Relaxed crystal structures

K3Ir2O6F3 (R-3c), relaxed in r2SCAN:
{"group": "R-3c", "cell": {"a": 10.455, "c": 13.318}, "sites": [["K", "18e", 0.3439, 0, 0.25], ["Ir", "12c", 0, 0, 0.1525], ["F", "18e", 0.8258, 0, 0.25], ["O", "36f", -0.0001, 0.1533, 0.4044]]}

K3Ir2O6F3 (R-3c), relaxed in r2SCAN:
{"group": "R-3c", "cell": {"a": 10.238, "c": 14.282}, "sites": [["K", "18e", 0.3384, 0, 0.25], ["Ir", "12c", 0, 0, 0.1415], ["F", "18e", 0.8464, 0, 0.25], ["O", "36f", 0.0016, 0.1603, 0.4084]]}

K3Cu2F9 (R-3c), relaxed in r2SCAN:
{"group": "R-3c", "cell": {"a": 9.848, "c": 14.056}, "sites": [["K", "18e", 0.3451, 0, 0.25], ["Cu", "12c", 0, 0, 0.1553], ["F", "18e", 0.8517, 0, 0.25], ["F", "36f", 0.0036, 0.1645, 0.4082]]}

Rb3Cu2Cl9 (R-3c), relaxed in r2SCAN:
{"group": "R-3c", "cell": {"a": 11.918, "c": 18.169}, "sites": [["Rb", "18e", 0.3399, 0, 0.25], ["Cu", "12c", 0, 0, 0.1631], ["Cl", "18e", 0.8454, 0, 0.25], ["Cl", "36f", 0.0015, 0.164, 0.4032]]}

Rb3Cu2Cl9 (C2/c), relaxed in HSE06:
{"group": "C2/c", "cell": {"a": 14.443, "b": 11.904, "c": 9.653, "beta": 105.16}, "sites": [["Rb", "4e", 0, 0.0916, 0.25], ["Rb", "8f", 0.1738, 0.4224, 0.0794], ["Cu", "8f", 0.0809, 0.2492, 0.668], ["Cl", "4e", 0, 0.5967, 0.25], ["Cl", "8f", 0.06, 0.3303, 0.4477], ["Cl", "8f", 0.0797, 0.1721, 0.8986], ["Cl", "8f", 0.1439, 0.0869, 0.6049], ["Cl", "8f", 0.2274, 0.3299, 0.7615]]}

Cs3Cu2Br9 (R-3c), relaxed in r2SCAN:
{"group": "R-3c", "cell": {"a": 12.922, "c": 19.551}, "sites": [["Cs", "18e", 0.3393, 0, 0.25], ["Cu", "12c", 0, 0, 0.1641], ["Br", "18e", 0.8469, 0, 0.25], ["Br", "36f", 0.0013, 0.1618, 0.4033]]}

K3Cu2Cl9 (C2/c), relaxed in r2SCAN:
{"group": "C2/c", "cell": {"a": 14.309, "b": 11.547, "c": 8.752, "beta": 102.13}, "sites": [["K", "4e", 0, 0.0862, 0.25], ["K", "8f", 0.1633, 0.416, 0.1009], ["Cu", "8f", 0.0875, 0.2501, 0.667], ["Cl", "4e", 0, 0.5905, 0.25], ["Cl", "8f", 0.0712, 0.1709, 0.9163], ["Cl", "8f", 0.0783, 0.3334, 0.4277], ["Cl", "8f", 0.1541, 0.082, 0.6036], ["Cl", "8f", 0.2298, 0.3352, 0.7765]]}

Cs3Fe2Br9 (R-3c), relaxed in r2SCAN:
{"group": "R-3c", "cell": {"a": 13.154, "c": 19.064}, "sites": [["Cs", "18e", 0.3367, 0, 0.25], ["Fe", "12c", 0, 0, 0.1546], ["Br", "18e", 0.8475, 0, 0.25], ["Br", "36f", 0.0013, 0.163, 0.4078]]}

Ag3Cu2F9 (R-3c), relaxed in r2SCAN:
{"group": "R-3c", "cell": {"a": 9.45, "c": 13.054}, "sites": [["Ag", "18e", 0.3493, 0, 0.25], ["Cu", "12c", 0, 0, 0.1492], ["F", "18e", 0.8447, 0, 0.25], ["F", "36f", 0.0078, 0.1776, 0.4161]]}

Y2Mn3S3Cl6 (R-3c), relaxed in r2SCAN:
{"group": "R-3c", "cell": {"a": 6.951, "c": 57.053}, "sites": [["Y", "12c", 0, 0, 0.3334], ["Mn", "18e", 0.3331, 0, 0.25], ["S", "18e", 0.6663, 0, 0.25], ["Cl", "36f", 0.0295, 0.3332, 0.3079]]}

Rb3Cu2Br3Cl6 (R-3c), relaxed in r2SCAN:
{"group": "R-3c", "cell": {"a": 12.114, "c": 18.712}, "sites": [["Rb", "18e", 0.3459, 0, 0.25], ["Cu", "12c", 0, 0, 0.16], ["Br", "18e", 0.8388, 0, 0.25], ["Cl", "36f", 0.0022, 0.1636, 0.4029]]}

Rb3Ni2Cl9 (P2/c), relaxed in r2SCAN:
{"group": "P2/c", "cell": {"a": 13.972, "b": 11.734, "c": 9.341, "beta": 102.55}, "sites": [["Rb", "2e", 0, 0.0899, 0.25], ["Rb", "2f", 0.5, 0.5993, 0.25], ["Rb", "4g", 0.183, 0.4211, 0.0655], ["Rb", "4g", 0.3389, 0.0897, 0.8866], ["Ni", "4g", 0.0869, 0.2498, 0.6678], ["Ni", "4g", 0.4153, 0.2493, 0.3394], ["Cl", "2e", 0, 0.6066, 0.25], ["Cl", "2f", 0.5, 0.1099, 0.25], ["Cl", "4g", 0.0593, 0.3289, 0.4486], ["Cl", "4g", 0.096, 0.1667, 0.8859], ["Cl", "4g", 0.1434, 0.0929, 0.5854], ["Cl", "4g", 0.2379, 0.3405, 0.7512], ["Cl", "4g", 0.2749, 0.1711, 0.2275], ["Cl", "4g", 0.3399, 0.4043, 0.3876], ["Cl", "4g", 0.4222, 0.1544, 0.5621], ["Cl", "4g", 0.4394, 0.3349, 0.0775]]}
